Relaxed crystal structures

K2VF6 (C2/m), relaxed in r2SCAN+U:
{"group": "C2/m", "cell": {"a": 9.886, "b": 5.589, "c": 4.617, "beta": 90.01}, "sites": [["K", "4i", 0.3317, 0, 0.7026], ["V", "2a", 0, 0, 0], ["F", "4i", 0.1586, 0, 0.2207], ["F", "8j", 0.077, 0.2328, 0.7719]]}

HfVF6 (R-3), relaxed in r2SCAN+U:
{"group": "R-3", "cell": {"a": 5.62, "c": 14.135}, "sites": [["V", "3a", 0, 0, 0], ["Hf", "3b", 0, 0, 0.5], ["F", "18f", 0.1054, 0.3393, 0.0849]]}

Hg2V3F12 (C2/m), relaxed in r2SCAN+U:
{"group": "C2/m", "cell": {"a": 12.915, "b": 7.316, "c": 9.977, "beta": 112.68}, "sites": [["V", "2a", 0, 0, 0], ["V", "4e", 0.25, 0.25, 0], ["Hg", "4i", 0.9333, 0, 0.3679], ["F", "4i", 0.0332, 0, 0.1913], ["F", "8j", 0.8186, 0.1954, 0.1995], ["F", "4i", 0.6976, 0, 0.961], ["F", "8j", 0.8912, 0.1836, 0.9755]]}

HgVF4 (C2/m), relaxed in r2SCAN+U:
{"group": "C2/m", "cell": {"a": 13.029, "b": 7.324, "c": 11.447, "beta": 100.64}, "sites": [["V", "2a", 0, 0, 0], ["V", "4e", 0.25, 0.25, 0], ["Hg", "2c", 0, 0, 0.5], ["Hg", "4i", 0.8741, 0, 0.297], ["F", "4i", 0.014, 0, 0.1581], ["F", "8j", 0.7774, 0.1957, 0.1635], ["F", "4i", 0.7058, 0, 0.9653], ["F", "8j", 0.8965, 0.1836, 0.9906]]}

Hg2Be2V2F13 (P-1), relaxed in r2SCAN+U:
{"group": "P-1", "cell": {"a": 8.83, "b": 7.361, "c": 9.947, "alpha": 68.68, "beta": 77.7, "gamma": 65.67}, "sites": [["V", "1a", 0, 0, 0], ["V", "1c", 0, 0.5, 0], ["Be", "2i", 0.3154, 0.0712, 0.0537], ["Hg", "2i", 0.0765, 0.0399, 0.3767], ["F", "1d", 0.5, 0, 0], ["F", "2i", 0.9298, 0.2891, 0.9783], ["F", "2i", 0.2266, 0.969, 0.9958], ["F", "2i", 0.2304, 0.3132, 0.9887], ["F", "2i", 0.982, 0.9427, 0.1919], ["F", "2i", 0.9905, 0.3747, 0.1995], ["F", "2i", 0.2921, 0.0038, 0.2188]]}

Hg2VF6 (Imma), relaxed in r2SCAN+U:
{"group": "Imma", "cell": {"a": 13.328, "b": 7.437, "c": 12.596}, "sites": [["V", "4a", 0, 0, 0], ["Hg", "8i", 0.1557, 0.25, 0.24], ["F", "4e", 0, 0.25, 0.959], ["F", "4e", 0, 0.25, 0.28], ["F", "16j", 0.0978, 0.0427, 0.097]]}
